Relaxed surfaces of TaSi2 (P6222)

Miller indices refer to the conventional cell with roughly a = 4.8 Å, c = 6.6 Å. A slab's termination, or an adsorbate's site, needn't be the most stable one. Unless it was free, the lattice is the bulk crystal's, which may come from another functional.

A (11-21) slab (24 Si and 12 Ta atoms), relaxed in r2SCAN:
36
Lattice="8.1127 0 0 3.889 7.1198 0 0 0 22.4973" pbc="T T F"
Si 10.43 7.021 7.483
Si 4.964 2.264 7.641
Ta 3.665 4.619 7.716
Si 3.452 0.202 7.788
Si 1.86 2.795 7.868
Ta 8.741 5.105 7.966
Si 6.214 4.396 8.149
Si 4.752 6.845 8.106
Ta 7.546 2.094 8.362
Si 3.737 2.955 9.716
Ta 5.11 0.646 9.791
Si 10.37 5.437 9.86
Ta 1.924 1.106 10.016
Si 7.279 5.82 10.055
Si 8.635 3.6 10.154
Si 6.2 2.958 10.44
Ta 4.762 5.253 10.434
Si 7.584 0.492 10.536
Si 9.007 6.149 11.961
Si 3.617 1.426 12.057
Ta 2.293 3.789 12.063
Si 5.776 6.716 12.343
Si 8.701 1.851 12.442
Ta 7.293 4.291 12.481
Si 3.332 6.074 12.638
Ta 6.169 1.275 12.707
Si 4.801 3.587 12.782
Ta 7.62 6.95 14.135
Si 2.349 2.103 14.348
Si 9.013 4.561 14.391
Ta 0.515 0.225 14.531
Si 5.842 5.157 14.629
Si 7.353 2.517 14.709
Ta 3.375 4.447 14.782
Si 4.819 2.178 14.856
Si 10.026 6.781 15.014

A (11-21) slab with H added as an adsorbate (1 H, 24 Si and 12 Ta atoms), relaxed in r2SCAN with the first 18 atoms held:
37
Lattice="8.1127 0 0 3.889 7.1198 0 0 0 22.4973" pbc="T T F"
Si 10.43 7.021 6.233
Si 4.964 2.264 6.391
Si 3.452 0.202 6.538
Ta 3.665 4.619 6.466
Si 1.86 2.795 6.618
Ta 8.741 5.105 6.716
Si 6.214 4.396 6.899
Si 4.752 6.845 6.856
Ta 7.546 2.094 7.112
Ta 5.11 0.646 8.541
Si 3.737 2.955 8.466
Si 10.37 5.437 8.61
Ta 1.924 1.106 8.766
Si 7.279 5.82 8.805
Si 8.635 3.6 8.904
Si 6.2 2.958 9.19
Ta 4.762 5.253 9.184
Si 7.584 0.492 9.286
Si 9.017 6.14 10.714
Si 3.616 1.423 10.81
Ta 2.291 3.778 10.776
Si 5.769 6.714 11.098
Si 8.703 1.852 11.2
Ta 7.286 4.295 11.233
Ta 6.165 1.274 11.442
Si 3.323 6.067 11.406
Si 4.782 3.587 11.557
Ta 7.629 6.949 12.88
Si 2.365 2.115 13.085
Si 9.048 4.56 13.102
Ta 0.526 0.234 13.285
Si 7.353 2.528 13.442
Si 5.844 5.149 13.366
Si 4.837 2.162 13.613
Ta 3.385 4.429 13.692
Si 10.033 6.821 13.764
H 3.001 3.93 15.37

A (11-21) slab with H added as an adsorbate (1 H, 24 Si and 12 Ta atoms), relaxed in r2SCAN with the first 18 atoms held:
37
Lattice="8.1127 0 0 3.889 7.1198 0 0 0 22.4973" pbc="T T F"
Si 10.43 7.021 6.233
Si 4.964 2.264 6.391
Si 3.452 0.202 6.538
Ta 3.665 4.619 6.466
Si 1.86 2.795 6.618
Ta 8.741 5.105 6.716
Si 6.214 4.396 6.899
Si 4.752 6.845 6.856
Ta 7.546 2.094 7.112
Ta 5.11 0.646 8.541
Si 3.737 2.955 8.466
Si 10.37 5.437 8.61
Ta 1.924 1.106 8.766
Si 7.279 5.82 8.805
Si 8.635 3.6 8.904
Si 6.2 2.958 9.19
Ta 4.762 5.253 9.184
Si 7.584 0.492 9.286
Si 9.005 6.149 10.712
Si 3.624 1.439 10.806
Ta 2.289 3.783 10.791
Si 5.778 6.736 11.095
Si 8.694 1.861 11.193
Ta 7.277 4.296 11.239
Si 3.337 6.052 11.388
Ta 6.173 1.266 11.468
Si 4.776 3.589 11.521
Ta 7.621 6.924 12.918
Si 2.338 2.114 13.087
Si 9.055 4.536 13.095
Ta 0.493 0.253 13.269
Si 5.834 5.129 13.378
Si 7.309 2.553 13.476
Ta 3.392 4.449 13.54
Si 4.81 2.167 13.619
Si 10.035 6.778 13.739
H 7.068 5.789 14.358

A (11-21) slab with H added as an adsorbate (1 H, 24 Si and 12 Ta atoms), relaxed in r2SCAN with the first 18 atoms held:
37
Lattice="8.1127 0 0 3.889 7.1198 0 0 0 22.4973" pbc="T T F"
Si 10.43 7.021 6.233
Si 4.964 2.264 6.391
Si 3.452 0.202 6.538
Ta 3.665 4.619 6.466
Si 1.86 2.795 6.618
Ta 8.741 5.105 6.716
Si 6.214 4.396 6.899
Si 4.752 6.845 6.856
Ta 7.546 2.094 7.112
Ta 5.11 0.646 8.541
Si 3.737 2.955 8.466
Si 10.37 5.437 8.61
Ta 1.924 1.106 8.766
Si 7.279 5.82 8.805
Si 8.635 3.6 8.904
Si 6.2 2.958 9.19
Ta 4.762 5.253 9.184
Si 7.584 0.492 9.286
Si 9.006 6.146 10.725
Si 3.628 1.409 10.803
Ta 2.302 3.801 10.785
Si 5.792 6.711 11.094
Si 8.696 1.86 11.171
Ta 7.293 4.272 11.228
Si 3.343 6.084 11.396
Ta 6.171 1.282 11.466
Si 4.794 3.582 11.514
Si 2.347 2.208 12.958
Ta 7.551 6.987 12.958
Si 9.016 4.583 13.13
Ta 0.596 0.224 13.318
Si 5.834 5.026 13.323
Si 7.356 2.502 13.488
Ta 3.381 4.478 13.531
Si 4.802 2.184 13.637
Si 10.05 6.785 13.748
H 2.305 0.228 14.35

A (11-21) slab with S added as an adsorbate (1 S, 24 Si and 12 Ta atoms), relaxed in r2SCAN with the first 18 atoms held:
37
Lattice="8.1127 0 0 3.889 7.1198 0 0 0 22.4973" pbc="T T F"
Si 10.43 7.021 6.233
Si 4.964 2.264 6.391
Si 3.452 0.202 6.538
Ta 3.665 4.619 6.466
Si 1.86 2.795 6.618
Ta 8.741 5.105 6.716
Si 6.214 4.396 6.899
Si 4.752 6.845 6.856
Ta 7.546 2.094 7.112
Ta 5.11 0.646 8.541
Si 3.737 2.955 8.466
Si 10.37 5.437 8.61
Ta 1.924 1.106 8.766
Si 7.279 5.82 8.805
Si 8.635 3.6 8.904
Si 6.2 2.958 9.19
Ta 4.762 5.253 9.184
Si 7.584 0.492 9.286
Si 9.016 6.149 10.714
Si 3.63 1.431 10.81
Ta 2.3 3.795 10.793
Si 5.768 6.723 11.071
Si 8.71 1.86 11.184
Ta 7.284 4.287 11.212
Si 3.354 6.058 11.42
Ta 6.184 1.275 11.493
Si 4.799 3.589 11.545
Ta 7.545 6.943 12.871
Si 2.337 2.114 13.058
Si 9.001 4.532 13.134
Ta 0.55 0.232 13.31
Si 5.89 5.051 13.383
Si 7.339 2.594 13.459
Si 4.771 2.16 13.627
Ta 3.372 4.459 13.614
Si 9.9 6.764 13.667
S 11.271 6.387 15.281

A (11-21) slab with S added as an adsorbate (1 S, 24 Si and 12 Ta atoms), relaxed in r2SCAN with the first 18 atoms held:
37
Lattice="8.1127 0 0 3.889 7.1198 0 0 0 22.4973" pbc="T T F"
Si 10.43 7.021 6.233
Si 4.964 2.264 6.391
Si 3.452 0.202 6.538
Ta 3.665 4.619 6.466
Si 1.86 2.795 6.618
Ta 8.741 5.105 6.716
Si 6.214 4.396 6.899
Si 4.752 6.845 6.856
Ta 7.546 2.094 7.112
Ta 5.11 0.646 8.541
Si 3.737 2.955 8.466
Si 10.37 5.437 8.61
Ta 1.924 1.106 8.766
Si 7.279 5.82 8.805
Si 8.635 3.6 8.904
Si 6.2 2.958 9.19
Ta 4.762 5.253 9.184
Si 7.584 0.492 9.286
Si 9.006 6.143 10.693
Si 3.618 1.416 10.803
Ta 2.29 3.788 10.831
Si 5.78 6.718 11.085
Si 8.69 1.844 11.184
Ta 7.293 4.3 11.231
Si 3.356 6.072 11.374
Ta 6.157 1.258 11.505
Si 4.806 3.608 11.48
Ta 7.616 6.934 12.869
Si 2.375 2.104 13.041
Si 9.016 4.529 13.15
Ta 0.551 0.233 13.268
Si 5.85 5.119 13.394
Si 7.395 2.537 13.469
Ta 3.392 4.447 13.537
Si 4.881 2.26 13.679
Si 10.101 6.746 13.729
S 4.759 0.566 15.15

A (11-21) slab with S added as an adsorbate (1 S, 24 Si and 12 Ta atoms), relaxed in r2SCAN with the first 18 atoms held:
37
Lattice="8.1127 0 0 3.889 7.1198 0 0 0 22.4973" pbc="T T F"
Si 10.43 7.021 6.233
Si 4.964 2.264 6.391
Si 3.452 0.202 6.538
Ta 3.665 4.619 6.466
Si 1.86 2.795 6.618
Ta 8.741 5.105 6.716
Si 6.214 4.396 6.899
Si 4.752 6.845 6.856
Ta 7.546 2.094 7.112
Ta 5.11 0.646 8.541
Si 3.737 2.955 8.466
Si 10.37 5.437 8.61
Ta 1.924 1.106 8.766
Si 7.279 5.82 8.805
Si 8.635 3.6 8.904
Si 6.2 2.958 9.19
Ta 4.762 5.253 9.184
Si 7.584 0.492 9.286
Si 9.024 6.134 10.724
Si 3.625 1.418 10.815
Ta 2.291 3.766 10.771
Si 5.767 6.702 11.115
Si 8.709 1.847 11.199
Ta 7.276 4.284 11.212
Ta 6.174 1.281 11.421
Si 3.327 6.059 11.43
Si 4.778 3.591 11.57
Ta 7.638 6.944 12.895
Si 2.375 2.105 13.073
Si 9.035 4.603 13.085
Ta 0.516 0.255 13.293
Si 5.85 5.144 13.349
Si 7.33 2.554 13.465
Si 4.887 2.146 13.615
Ta 3.369 4.41 13.849
Si 10.039 6.91 13.785
S 3.26 4.313 16.036
